Relaxed structures from a DFT study of N(CH3)2 adsorbed on N/Ti-terminated TiN(100)

They can include metastable forms and reference structures, such as a clean host or a free molecule. Learned potentials proposed many of the starting structures, and made any amorphous part.

A slab (C2H6N49Ti48), relaxed in rev-vdW-DF2 with the first 48 atoms held:
105
Lattice="10.7848 0 0 -4.148 9.9552 0 0 0 22.5" pbc="T T F"
N 0.01 0 6
Ti 2.084 0.415 6
N 4.158 0.83 6
Ti 6.232 1.244 6
N 8.306 1.659 6
Ti -0.405 2.074 6
N 1.669 2.489 6
Ti 3.743 2.904 6
N 5.817 3.318 6
Ti 7.891 3.733 6
N -0.82 4.148 6
Ti 1.254 4.563 6
N 3.328 4.978 6
Ti 5.402 5.392 6
N 7.476 5.807 6
Ti -1.234 6.222 6
N 0.84 6.637 6
Ti 2.914 7.052 6
N 4.988 7.466 6
Ti 7.062 7.881 6
N -1.649 8.296 6
Ti 0.425 8.711 6
N 2.499 9.126 6
Ti 4.573 9.54 6
Ti 0.01 0 8.115
N 2.084 0.415 8.115
Ti 4.158 0.83 8.115
N 6.232 1.244 8.115
Ti 8.306 1.659 8.115
N -0.405 2.074 8.115
Ti 1.669 2.489 8.115
N 3.743 2.904 8.115
Ti 5.817 3.318 8.115
N 7.891 3.733 8.115
Ti -0.82 4.148 8.115
N 1.254 4.563 8.115
Ti 3.328 4.978 8.115
N 5.402 5.392 8.115
Ti 7.476 5.807 8.115
N -1.234 6.222 8.115
Ti 0.84 6.637 8.115
N 2.914 7.052 8.115
Ti 4.988 7.466 8.115
N 7.062 7.881 8.115
Ti -1.649 8.296 8.115
N 0.425 8.711 8.115
Ti 2.499 9.126 8.115
N 4.573 9.54 8.115
N 0.015 0.001 10.245
Ti 2.119 0.424 10.221
Ti 6.195 1.235 10.223
N 8.301 1.658 10.245
Ti -0.395 2.081 10.221
N 1.673 2.486 10.244
Ti 3.748 2.868 10.221
N 5.818 3.319 10.243
Ti 7.898 3.738 10.223
N -0.818 4.147 10.24
Ti 1.252 4.551 10.221
N 3.329 4.972 10.245
Ti 5.405 5.4 10.223
N 7.477 5.807 10.243
Ti -1.236 6.213 10.223
N 0.839 6.642 10.245
Ti 2.917 7.062 10.22
N 4.987 7.467 10.24
Ti 7.056 7.876 10.223
N -1.65 8.295 10.243
Ti 0.42 8.748 10.223
N 2.495 9.128 10.243
Ti 4.564 9.534 10.22
N 4.158 0.83 10.265
Ti 8.314 1.661 12.231
Ti 1.67 2.488 12.239
Ti 5.819 3.318 12.234
Ti -0.817 4.146 12.237
Ti 3.328 4.986 12.23
Ti 7.477 5.807 12.238
Ti 0.841 6.628 12.231
Ti 4.986 7.468 12.236
Ti -1.648 8.294 12.234
Ti 2.497 9.127 12.235
Ti -4.146 9.952 12.23
N 2.069 0.406 12.358
N 6.248 1.25 12.359
N -0.404 2.071 12.387
N 3.745 2.921 12.358
N 7.891 3.731 12.388
N 1.257 4.564 12.387
N 5.402 5.392 12.387
N -1.233 6.223 12.388
N 2.912 7.051 12.386
N 7.061 7.882 12.387
N 0.426 8.695 12.359
N 4.573 9.543 12.386
Ti 4.149 0.836 12.545
N 4.158 0.832 14.516
H 5.121 2.689 14.76
H -1.306 9.163 14.766
C 4.956 1.742 15.303
C -0.503 9.695 15.306
H 5.957 1.328 15.557
H 0.278 8.943 15.561
H 3.209 0.096 16.261
H 4.456 2.001 16.258

A slab (C2H6N49Ti48), relaxed in rev-vdW-DF2 with the first 48 atoms held:
105
Lattice="10.7848 0 0 -4.148 9.9552 0 0 0 22.5" pbc="T T F"
N 0.01 0 6
Ti 2.084 0.415 6
N 4.158 0.83 6
Ti 6.232 1.244 6
N 8.306 1.659 6
Ti -0.405 2.074 6
N 1.669 2.489 6
Ti 3.743 2.904 6
N 5.817 3.318 6
Ti 7.891 3.733 6
N -0.82 4.148 6
Ti 1.254 4.563 6
N 3.328 4.978 6
Ti 5.402 5.392 6
N 7.476 5.807 6
Ti -1.234 6.222 6
N 0.84 6.637 6
Ti 2.914 7.052 6
N 4.988 7.466 6
Ti 7.062 7.881 6
N -1.649 8.296 6
Ti 0.425 8.711 6
N 2.499 9.126 6
Ti 4.573 9.54 6
Ti 0.01 0 8.115
N 2.084 0.415 8.115
Ti 4.158 0.83 8.115
N 6.232 1.244 8.115
Ti 8.306 1.659 8.115
N -0.405 2.074 8.115
Ti 1.669 2.489 8.115
N 3.743 2.904 8.115
Ti 5.817 3.318 8.115
N 7.891 3.733 8.115
Ti -0.82 4.148 8.115
N 1.254 4.563 8.115
Ti 3.328 4.978 8.115
N 5.402 5.392 8.115
Ti 7.476 5.807 8.115
N -1.234 6.222 8.115
Ti 0.84 6.637 8.115
N 2.914 7.052 8.115
Ti 4.988 7.466 8.115
N 7.062 7.881 8.115
Ti -1.649 8.296 8.115
N 0.425 8.711 8.115
Ti 2.499 9.126 8.115
N 4.573 9.54 8.115
Ti 2.087 0.421 10.224
N 4.158 0.829 10.243
Ti 6.229 1.237 10.223
N 8.305 1.665 10.245
Ti -0.402 2.083 10.22
N 1.668 2.489 10.24
Ti 3.738 2.898 10.223
N 5.817 3.319 10.244
Ti 7.891 3.771 10.223
N -0.822 4.15 10.241
Ti 1.247 4.556 10.22
N 3.334 4.979 10.245
Ti 5.438 5.407 10.223
Ti -1.268 6.208 10.22
N 0.834 6.635 10.244
Ti 2.921 7.058 10.22
N 4.99 7.465 10.241
Ti 7.062 7.845 10.22
N -1.649 8.296 10.245
Ti 0.43 8.716 10.224
N 2.499 9.125 10.24
Ti 4.569 9.53 10.22
N -4.138 9.949 10.244
N 7.477 5.808 10.265
Ti 0.01 0.008 12.23
Ti 4.157 0.829 12.238
Ti 8.305 1.651 12.23
Ti 1.669 2.488 12.237
Ti 5.818 3.319 12.233
Ti -0.82 4.146 12.235
Ti 3.322 4.973 12.23
Ti 0.847 6.64 12.23
Ti 4.986 7.466 12.235
Ti -1.649 8.296 12.237
Ti 2.499 9.125 12.237
N 2.082 0.413 12.389
N 6.233 1.246 12.388
N -0.407 2.072 12.386
N 3.744 2.905 12.388
N 7.893 3.717 12.359
N 1.256 4.564 12.385
N 5.387 5.388 12.359
N -1.218 6.223 12.357
N 2.913 7.049 12.386
N 7.056 7.897 12.357
N 0.424 8.709 12.389
N 4.574 9.542 12.385
Ti 7.483 5.817 12.544
N 7.479 5.809 14.515
H -1.449 4.846 14.763
H 5.865 7.137 14.767
C 8.383 5.003 15.3
C 6.385 6.323 15.303
H 7.969 3.998 15.539
H 5.624 5.547 15.543
H -2.152 5.493 16.263
H 6.739 6.745 16.265

A slab (C2H6N49Ti48), relaxed in rev-vdW-DF2 with the first 48 atoms held:
105
Lattice="10.7848 0 0 -4.148 9.9552 0 0 0 22.5" pbc="T T F"
N 0.01 0 6
Ti 2.084 0.415 6
N 4.158 0.83 6
Ti 6.232 1.244 6
N 8.306 1.659 6
Ti -0.405 2.074 6
N 1.669 2.489 6
Ti 3.743 2.904 6
N 5.817 3.318 6
Ti 7.891 3.733 6
N -0.82 4.148 6
Ti 1.254 4.563 6
N 3.328 4.978 6
Ti 5.402 5.392 6
N 7.476 5.807 6
Ti -1.234 6.222 6
N 0.84 6.637 6
Ti 2.914 7.052 6
N 4.988 7.466 6
Ti 7.062 7.881 6
N -1.649 8.296 6
Ti 0.425 8.711 6
N 2.499 9.126 6
Ti 4.573 9.54 6
Ti 0.01 0 8.115
N 2.084 0.415 8.115
Ti 4.158 0.83 8.115
N 6.232 1.244 8.115
Ti 8.306 1.659 8.115
N -0.405 2.074 8.115
Ti 1.669 2.489 8.115
N 3.743 2.904 8.115
Ti 5.817 3.318 8.115
N 7.891 3.733 8.115
Ti -0.82 4.148 8.115
N 1.254 4.563 8.115
Ti 3.328 4.978 8.115
N 5.402 5.392 8.115
Ti 7.476 5.807 8.115
N -1.234 6.222 8.115
Ti 0.84 6.637 8.115
N 2.914 7.052 8.115
Ti 4.988 7.466 8.115
N 7.062 7.881 8.115
Ti -1.649 8.296 8.115
N 0.425 8.711 8.115
Ti 2.499 9.126 8.115
N 4.573 9.54 8.115
Ti 2.063 0.408 10.221
N 4.154 0.828 10.238
Ti 6.247 1.268 10.204
Ti -0.434 2.063 10.235
N 1.669 2.489 10.247
Ti 3.772 2.915 10.235
Ti 7.876 3.71 10.204
N -0.815 4.15 10.238
Ti 1.276 4.569 10.221
Ti 5.403 5.362 10.234
N 7.477 5.812 10.238
Ti -1.226 6.234 10.22
N 0.844 6.634 10.241
Ti 2.916 7.029 10.221
N 4.988 7.466 10.247
Ti 7.06 7.904 10.221
N -1.653 8.299 10.241
Ti 0.417 8.699 10.22
N 2.498 9.121 10.238
Ti 4.572 9.572 10.235
N -0.001 0.007 10.251
N 8.3 1.663 10.28
N 5.823 3.315 10.279
N 3.339 4.97 10.251
Ti 4.146 0.822 12.22
N 6.192 1.183 12.245
Ti 1.669 2.489 12.236
N 7.932 3.794 12.245
Ti -0.807 4.155 12.22
Ti 7.479 5.823 12.22
Ti 0.845 6.633 12.237
Ti 4.987 7.467 12.236
Ti -1.654 8.3 12.237
Ti 2.497 9.111 12.219
Ti 10.771 0.016 12.253
Ti 3.353 4.962 12.253
N 2.074 0.418 12.386
Ti 8.239 1.702 12.405
N -0.416 2.091 12.408
N 3.755 2.887 12.409
Ti 5.882 3.276 12.405
N 1.264 4.56 12.386
N 5.423 5.389 12.408
N -1.23 6.229 12.385
N 2.92 7.044 12.386
N 7.055 7.889 12.386
N 0.421 8.704 12.385
N 4.553 9.544 12.408
N 7.049 2.496 14.26
H 5.878 0.746 14.559
H 8.215 4.248 14.56
C 6.393 1.527 15.14
C 7.693 3.471 15.141
H 7.121 1.024 15.81
H 5.639 2.013 15.794
H 8.44 2.99 15.806
H 6.957 3.979 15.799
